Relaxed surfaces of LaV3O9 (P21/m)

Miller indices refer to the conventional cell with roughly a = 5.1 Å, b = 9.6 Å, c = 7.5 Å, beta = 99.8°. A slab's termination, or an adsorbate's site, needn't be the most stable one. Unless it was free, the lattice is the bulk crystal's, which may come from another functional.

A (111) slab (4 La, 36 O and 12 V atoms), relaxed in RPBE with the first 24 atoms held:
52
Lattice="9.7734 0 0 3.3549 10.4845 0 0 0 23.969" pbc="T T F"
O 12.337 8.384 10.383
O 3.123 1.969 10.596
O 8.737 4.685 10.575
V 7.188 1.221 10.742
La 7.007 9.839 10.793
O 2.507 4.56 10.883
V 2.877 6.417 10.855
V 3.588 9.802 10.884
O 5.736 0.628 11.261
O 8.982 0.683 11.516
O 6.942 6.85 11.481
O 5.475 4.169 11.843
O 4.59 9.296 12.126
O 7.501 2.299 12.453
O 3.123 6.615 12.488
O 0.973 2.353 12.708
V 6.477 3.664 13.085
V 7.188 7.049 13.114
O 7.558 8.905 13.086
V 9.295 1.76 13.227
La 3.057 3.627 13.176
O 3.587 1.013 13.373
O 11.101 8.78 13.394
O 7.501 5.082 13.586
O 10.572 8.428 7.758
O 8.576 5.408 8.188
O 10.861 3.684 8.837
O 4.056 3.767 8.752
V 9.774 5.078 9.311
V 10.47 8.588 9.338
V 2.728 3.309 9.623
La 6.526 4.859 9.649
O 10.909 10.392 9.561
O 6.931 2.579 9.747
O 4.746 10.157 9.723
O 10.788 6.546 9.819
O 8.786 8.712 9.762
O 4.331 6.326 10.074
O 5.734 7.14 13.895
O 9.051 6.919 14.15
O 9.552 0.402 14.222
O 5.318 3.308 14.246
O 11.052 4.753 14.207
La 3.539 8.607 14.32
V 7.337 10.157 14.346
O 8.929 3.074 14.408
V 9.368 4.878 14.631
V 10.064 8.388 14.658
O 8.977 9.781 15.132
O 6.009 9.699 15.217
O 11.262 8.058 15.781
O 9.266 5.038 16.211

A (111) slab (4 La, 36 O and 12 V atoms), relaxed in RPBE with the first 30 atoms held:
52
Lattice="9.7734 0 0 3.3549 10.4845 0 0 0 23.969" pbc="T T F"
O 10.572 8.428 6.508
O 8.576 5.408 6.938
O 4.056 3.767 7.502
O 10.861 3.684 7.587
V 9.774 5.078 8.061
V 10.47 8.588 8.088
O 10.909 10.392 8.311
V 2.728 3.309 8.373
La 6.526 4.859 8.399
O 6.931 2.579 8.497
O 8.786 8.712 8.512
O 4.746 10.157 8.473
O 10.788 6.546 8.569
O 4.331 6.326 8.824
O 12.337 8.384 9.133
O 3.123 1.969 9.346
O 8.737 4.685 9.325
V 7.188 1.221 9.492
La 7.007 9.839 9.543
O 2.507 4.56 9.633
V 2.877 6.417 9.605
V 3.588 9.802 9.634
O 5.736 0.628 10.011
O 6.942 6.85 10.231
O 8.982 0.683 10.266
O 5.475 4.169 10.593
O 4.59 9.296 10.876
O 7.501 2.299 11.203
O 3.123 6.615 11.238
O 0.973 2.353 11.458
O 7.464 8.901 11.749
La 3.073 3.375 11.785
V 6.504 3.687 11.859
V 7.187 6.948 11.877
O 10.944 8.901 12.028
V 9.276 1.82 12.064
O 7.562 5.092 12.299
O 3.683 1.052 12.443
O 5.733 7.053 12.65
O 9.085 6.906 12.832
O 11.094 4.725 12.887
O 9.512 0.428 13.003
O 5.385 3.322 13.025
La 3.569 8.598 13.028
O 8.945 3.107 13.215
V 7.295 10.019 13.152
V 10.071 8.382 13.339
V 9.468 4.941 13.365
O 5.919 9.539 13.955
O 8.891 9.64 13.958
O 11.357 8.031 14.373
O 9.44 5.126 14.948
